Trigonal BaHfNb2O8 from first principles

This crystal was derived from BaHfV2O8 (P-3m1; itself a constructed crystal) by replacing V by Nb.

How was it computed?
Structure relaxed by r2SCAN in the program VASP. Relaxed separately: the hybrid HSE06 (VASP) and PBEsol (VASP).

Computing times, on virtual CPUs of a shared Intel Xeon server
Method | k-points | One run
r2SCAN (VASP) | 5×5×4 | 6.4 min on 1 CPU
PBEsol (VASP) | 5×5×4 | 4.6 min on 1 CPU
DD-r2SCANH (VASP) | 3×3×2 | 3.7 min on 12 CPUs
HSE06 (VASP) | 3×3×2 | 6.1 min on 16 CPUs
One run is the wall time to compute the 12-atom cell from scratch, at fixed geometry with those k-points, plus any analysis of its bands, orbitals and charges, which differs between methods. One run of DD-r2SCANH (VASP) leaves out the run for its permittivity. Semilocal runs correct the energies, forces and stresses of HSE06 (VASP) for a coarse k-mesh, and a single run's time leaves them out.

The HSE06 k-mesh is coarse, which can put its gap about 0.05 eV off.

Where are the atoms?
The crystal is trigonal (P-3m1). Its primitive cell in fractional coordinates:
a, b, c = 5.878, 5.878, 7.208 Å; α, β, γ = 90°, 90°, 120°
O 0.3333 0.6667 0.9993
O 0.6667 0.3333 0.0007
O 0.1577 0.8423 0.3216
O 0.8423 0.1577 0.6784
O 0.1577 0.3154 0.3216
O 0.8423 0.6846 0.6784
O 0.6846 0.8423 0.3216
O 0.3154 0.1577 0.6784
Nb 0.3333 0.6667 0.246
Nb 0.6667 0.3333 0.754
Ba 0 0 0
Hf 0 0 0.5

What does the calculation predict?
Band gap (eV): r2SCAN gives 4.79, HSE06 gives 5.96, PBEsol gives 4.27
Formation energy (eV/atom): r2SCAN gives −3.249, HSE06 gives −3.132, PBEsol gives −3.035
Volume per atom (Å³): r2SCAN gives 17.98, HSE06 gives 18.01, PBEsol gives 17.72
Bulk modulus (GPa): r2SCAN gives 66, PBEsol gives 67
Harmonic-mean electron mass (m_e): r2SCAN gives 0.991, PBEsol gives 0.958

In r2SCAN the gap is indirect; the valence edge is mainly O p; the conduction edge is mainly Nb d and Hf d. The machine-learned potential CHGNet 0.3.0 disagrees on the bulk modulus, giving 43 GPa.

What is known of its stability?
At 0 K, PBEsol finds it unstable, with imaginary vibration at the zone centre (down to 48i cm⁻¹).